Relaxed point defects in BeSiAs2 (Pna21)

Each is one defect in a periodic cell, named by the atoms that it adds and removes. Nearby atoms may have rearranged, and its site needn't be the most stable one. Unless it was free, the lattice is the bulk crystal's, which may come from another functional.

One interstitial H atom (As32Be16HSi16, charge +1), loosely relaxed in r2SCAN+rVV10:
65
Lattice="-6.4744 -7.4979 6.1948 6.4744 -7.4979 6.1948 -6.4744 7.4979 6.1948" pbc="T T T"
Si -0.527 -0.951 3.11
As -0.499 -4.615 5.365
As -3.744 0.878 5.363
As -3.79 -2.736 5.475
As -0.551 -1.006 5.474
Be -5.93 -2.848 6.129
Si -5.931 -6.556 6.196
Si 0.544 -6.543 6.212
Si -2.694 -4.682 6.198
Si 3.765 -4.686 6.187
Be 0.565 -2.814 6.201
Be -2.67 -0.92 6.194
Si -5.938 0.955 6.195
Si -2.724 2.812 6.215
Be -5.913 4.689 6.196
As -5.836 -2.642 8.415
As -2.724 -8.352 8.465
As 3.754 -8.354 8.465
As 3.743 -4.736 8.55
As 0.52 -2.864 8.46
As -2.679 -0.821 8.454
As -5.955 4.635 8.452
As -5.887 -6.519 8.561
As 0.557 -6.487 8.575
As -2.667 -4.736 8.565
As -5.894 1.069 8.562
As -2.674 2.768 8.575
Si -3.767 -10.284 9.303
Si 2.708 -10.288 9.297
Si -0.53 -8.433 9.3
Be 2.67 -6.566 9.301
Be -3.774 -6.545 9.309
Be -0.544 -4.669 9.299
Si -3.644 -2.754 9.328
Si -0.493 -0.921 9.303
Si -7.034 -0.809 9.334
Be -3.78 0.957 9.305
Be -7.024 2.857 9.301
Be -7.191 -4.95 9.367
H -6.377 -3.59 9.484
As -0.515 -12.134 11.555
As -3.731 -6.616 11.56
As -6.991 -4.645 11.589
As -0.502 -4.611 11.554
As -10.211 0.882 11.558
As -3.742 0.874 11.557
As -3.793 -10.234 11.668
As -0.557 -8.496 11.672
As -10.265 -2.733 11.677
As -3.786 -2.734 11.68
As -7.034 -0.989 11.681
As -0.553 -0.997 11.666
Be -2.674 -8.425 12.391
Si -5.917 -6.576 12.41
Si -2.69 -4.684 12.404
Be -5.914 -2.811 12.379
Be -9.155 -0.919 12.403
Be -2.67 -0.916 12.403
As -2.729 -8.352 14.649
As -5.961 -2.865 14.647
As -5.891 -6.473 14.77
As -2.665 -4.73 14.769
Si -3.769 -10.278 15.511
Be -3.778 -6.539 15.495
Be -7.022 -4.667 15.483

One interstitial H atom (As32Be16HSi16, charge -1), loosely relaxed in r2SCAN+rVV10:
65
Lattice="-6.4744 -7.4979 6.1948 6.4744 -7.4979 6.1948 -6.4744 7.4979 6.1948" pbc="T T T"
Si -0.545 -0.993 3.129
As -0.497 -4.62 5.369
As -3.738 0.847 5.357
As -3.8 -2.781 5.463
As -0.571 -1.024 5.493
Si 0.541 -6.563 6.19
Si -2.713 -4.744 6.198
Si 3.762 -4.704 6.188
Be -5.936 -2.814 6.173
Be 0.558 -2.821 6.21
Be -2.687 -0.965 6.21
Si -5.935 0.963 6.193
Si -2.704 2.786 6.193
Be -5.939 4.744 6.185
Si -5.717 -6.218 6.345
H -4.982 -4.983 6.955
As -5.967 -2.913 8.433
As -2.73 -8.392 8.451
As 3.75 -8.402 8.45
As 0.511 -2.875 8.47
As -2.717 -0.902 8.472
As -5.969 4.59 8.45
As -5.93 -6.55 8.647
As 0.566 -6.514 8.56
As -2.648 -4.789 8.57
As 3.798 -4.777 8.56
As -5.913 0.978 8.565
As -2.688 2.724 8.556
Si -3.778 -10.325 9.296
Si 2.704 -10.326 9.296
Si -0.531 -8.454 9.288
Be -3.792 -6.584 9.315
Be 2.687 -6.596 9.286
Be -7.024 -4.712 9.307
Be -0.535 -4.691 9.297
Si -3.765 -2.847 9.283
Si -6.997 -0.976 9.292
Be -3.791 0.904 9.293
Be -7.017 2.793 9.306
Si -0.53 -0.955 9.369
As -0.565 -12.066 11.499
As -10.146 0.808 11.502
As -3.732 -6.645 11.568
As -6.977 -4.628 11.563
As -0.492 -4.593 11.555
As -3.74 0.846 11.556
As -3.806 -10.252 11.665
As -0.55 -8.474 11.657
As -10.274 -2.772 11.664
As -3.774 -2.759 11.655
As -7.01 -1.022 11.661
As -0.469 -0.858 11.711
Be -2.668 -8.454 12.384
Si -5.936 -6.572 12.401
Si -2.688 -4.703 12.392
Be -5.888 -2.83 12.387
Be -9.13 -0.976 12.38
Be -2.613 -0.947 12.373
As -2.716 -8.405 14.637
As -5.964 -2.894 14.642
As -5.916 -6.52 14.764
As -2.667 -4.768 14.758
Si -3.767 -10.33 15.491
Be -3.777 -6.594 15.459
Be -7.042 -4.699 15.46

One interstitial H atom (As80Be40HSi40, atomic moments summing to 0.4 μB), relaxed in r2SCAN+rVV10:
161
Lattice="0 14.9957 0 6.4744 7.4979 -12.3897 -12.9489 7.4979 -6.1948" pbc="T T T"
As -2.726 14.135 -16.33
As -5.732 15.744 -16.311
As -5.957 19.624 -16.336
As -2.725 21.629 -16.329
As -5.956 27.045 -16.338
H -7.139 16.754 -16.216
As -2.647 17.759 -16.222
As -5.912 23.481 -16.219
As -2.666 25.24 -16.218
Si -3.763 12.191 -15.493
Si -7.003 13.954 -15.485
Si -0.514 14.039 -15.493
Be -0.532 17.812 -15.488
Si -3.761 19.693 -15.488
Si -7.017 21.547 -15.492
Si -0.527 21.55 -15.488
Be -3.787 23.432 -15.491
Be -7.033 25.275 -15.485
Be -0.546 25.306 -15.491
Be -3.681 15.949 -15.447
Be -7.156 18.004 -15.425
As -0.505 10.38 -13.23
As -3.722 15.868 -13.216
As 2.734 15.872 -13.231
As -6.991 17.88 -13.216
As -0.496 17.878 -13.228
As -3.742 23.365 -13.231
As 2.737 23.374 -13.222
As -6.976 25.366 -13.228
As -3.794 12.25 -13.122
As 2.671 12.259 -13.118
As -7.028 13.977 -13.115
As -0.56 13.995 -13.123
As -3.796 19.753 -13.12
As 2.684 19.754 -13.12
As -7.037 21.484 -13.122
As -0.555 21.495 -13.118
Si -2.702 10.304 -12.393
Si 3.768 10.32 -12.384
Be -5.912 12.172 -12.387
Be 0.548 12.191 -12.395
Be -9.153 14.062 -12.392
Be -2.677 14.058 -12.39
Be 3.79 14.068 -12.395
Si -5.935 15.934 -12.414
Si 0.536 15.939 -12.391
Si -9.198 17.814 -12.398
Si -2.693 17.814 -12.389
Si 3.773 17.806 -12.393
Be -5.915 19.683 -12.387
Be 0.563 19.686 -12.393
Be -9.158 21.563 -12.398
Be -2.678 21.564 -12.393
Be 3.798 21.568 -12.399
Si -5.94 23.429 -12.392
Si 0.538 23.442 -12.391
Si -9.174 25.305 -12.394
As 3.756 6.652 -10.139
As -5.966 12.118 -10.128
As 0.454 12.149 -10.135
As -9.204 14.128 -10.132
As -2.762 14.145 -10.134
As 3.734 14.152 -10.137
As -5.963 19.616 -10.128
As 0.511 19.629 -10.132
As -9.196 21.616 -10.139
As -2.723 21.626 -10.131
As 0.563 8.516 -10.023
As -9.144 10.243 -10.027
As -2.682 10.244 -10.023
As 3.726 10.304 -10.008
As -5.924 16.007 -10.039
As 0.554 16.01 -10.021
As -9.154 17.745 -10.028
As -2.67 17.749 -10.02
As 3.795 17.757 -10.022
As -5.913 23.496 -10.023
Be -3.792 8.433 -9.297
Be 2.683 8.448 -9.286
Be -7.025 10.314 -9.296
Be -0.564 10.324 -9.295
Si -10.237 12.188 -9.297
Si -3.769 12.194 -9.295
Si 2.636 12.252 -9.297
Si -7.006 14.058 -9.3
Si -0.569 14.082 -9.296
Be -10.266 15.935 -9.298
Be -3.808 15.95 -9.298
Be 2.677 15.951 -9.295
Be -7.034 17.815 -9.302
Be -0.549 17.823 -9.292
Si -10.246 19.687 -9.298
Si -3.764 19.692 -9.292
Si 2.71 19.71 -9.298
Si -7.001 21.55 -9.292
Si -0.525 21.565 -9.293
Be -10.25 23.424 -9.317
As -10.163 8.358 -7.063
As -3.738 8.365 -7.036
As 2.731 8.368 -7.031
As -6.969 10.377 -7.035
As -0.508 10.378 -7.036
As -10.217 15.867 -7.035
As -3.745 15.876 -7.036
As 2.732 15.873 -7.035
As -6.975 17.872 -7.039
As -0.499 17.876 -7.031
As 2.681 4.757 -6.928
As -0.556 6.493 -6.923
As -10.266 12.251 -6.927
As -3.791 12.254 -6.925
As 2.66 12.268 -6.927
As -7.031 13.99 -6.929
As -0.569 14 -6.926
As -10.267 19.747 -6.927
As -3.791 19.749 -6.923
As -7.022 21.482 -6.92
Si -12.362 8.381 -6.27
Be 0.56 4.683 -6.192
Be -2.677 6.563 -6.195
Si -5.935 8.438 -6.196
Si 0.532 8.441 -6.199
Si -9.165 10.308 -6.204
Si -2.705 10.304 -6.199
Be -12.385 12.173 -6.204
Be -5.911 12.183 -6.198
Be 0.546 12.186 -6.201
Be -9.152 14.064 -6.201
Be -2.687 14.07 -6.2
Si -12.417 15.924 -6.2
Si -5.941 15.937 -6.197
Si 0.535 15.938 -6.195
Si -9.172 17.802 -6.199
Si -2.695 17.805 -6.19
Be -12.388 19.662 -6.209
Be -5.907 19.672 -6.196
Be -9.143 21.553 -6.198
As -5.947 4.606 -3.936
As 0.512 4.609 -3.928
As -2.726 6.621 -3.935
As -5.955 12.118 -3.936
As 0.507 12.107 -3.944
As -2.733 14.127 -3.941
As -5.907 8.495 -3.829
As 0.562 8.495 -3.83
As -2.674 10.239 -3.83
As -5.908 15.996 -3.827
As 0.569 15.991 -3.825
As -2.655 17.729 -3.818
Be -0.542 2.803 -3.079
Si -3.756 4.68 -3.097
Si -0.529 6.55 -3.101
Be -3.788 8.429 -3.102
Be -0.553 10.306 -3.103
Si -3.759 12.188 -3.099
Si -0.532 14.042 -3.119
Be -3.786 15.933 -3.096
As -0.498 2.856 -0.802
As -0.504 10.362 -0.844
As -0.561 13.964 -0.757
As -0.562 6.48 -0.732
